Relaxed surfaces of Cs4SiTe4 (P-43n)

Miller indices refer to the conventional cell with roughly a = 15.3 Å. A slab's termination, or an adsorbate's site, needn't be the most stable one. Unless it was free, the lattice is the bulk crystal's, which may come from another functional.

A (110) slab (32 Cs, 8 Si and 32 Te atoms), relaxed in r2SCAN with the first 18 atoms held:
72
Lattice="15.2569 0 0 0 21.5765 0 0 0 27.1682" pbc="T T F"
Te 6.22 13.631 12.993
Te 13.849 18.734 12.993
Cs 2.286 2.385 13.089
Cs 9.915 8.403 13.089
Si 7.628 0 13.584
Te 6.168 2.065 13.584
Cs 9.918 3.237 13.584
Cs 2.289 7.551 13.584
Te 13.797 8.723 13.584
Si 0 10.788 13.584
Te 13.797 12.853 13.584
Cs 2.289 14.026 13.584
Cs 9.918 18.339 13.584
Te 6.168 19.511 13.584
Cs 9.915 13.173 14.079
Cs 2.286 19.192 14.079
Te 13.849 2.843 14.175
Te 6.22 7.945 14.175
Cs 0.861 5.182 7.117
Te 12.866 3.695 8.47
Cs 9.392 2.534 8.57
Te 6.255 13.688 8.863
Te 13.831 18.68 8.86
Cs 2.541 13.656 9.084
Cs 10.142 18.565 9.102
Si 12.008 5.918 9.231
Te 3.121 3.849 9.63
Te 2.908 6.63 9.9
Te 9.783 5.696 10.314
Cs 12.838 10.52 10.425
Cs 5.055 0.236 10.491
Te 9.141 11.499 10.791
Te 1.497 20.82 10.779
Si 7.714 13.569 10.885
Cs 13.177 15.505 10.852
Cs 5.519 16.832 10.883
Si 0.068 18.753 10.865
Cs 13.229 0.451 11.047
Cs 5.529 10.318 11.048
Te 1.584 16.706 11.018
Te 9.221 15.62 11.132
Cs 6.16 5.325 11.387
Te 8.999 21.555 11.405
Cs 14.905 5.382 11.512
Te 1.449 10.796 11.523
Te 9.078 0.008 15.646
Cs 7.276 16.171 15.656
Te 1.371 10.767 15.763
Cs 13.789 16.113 15.781
Te 1.593 4.832 16.036
Cs 5.601 11.239 16.122
Cs 13.157 21.106 16.12
Te 9.213 5.918 16.15
Si 0.086 2.781 16.284
Cs 5.548 4.717 16.317
Cs 13.147 6.044 16.285
Si 7.696 7.965 16.303
Te 1.512 0.711 16.377
Te 9.126 10.032 16.389
Cs 12.683 11.025 16.677
Cs 5.209 21.308 16.744
Te 2.154 16.484 16.855
Te 10.537 17.418 17.268
Te 10.749 14.637 17.538
Si 4.379 16.706 17.937
Cs 10.169 2.868 18.084
Cs 2.513 7.777 18.066
Te 13.883 2.899 18.306
Te 6.202 7.891 18.309
Cs 1.764 13.322 18.598
Te 5.238 14.483 18.698
Cs 8.49 15.971 20.052
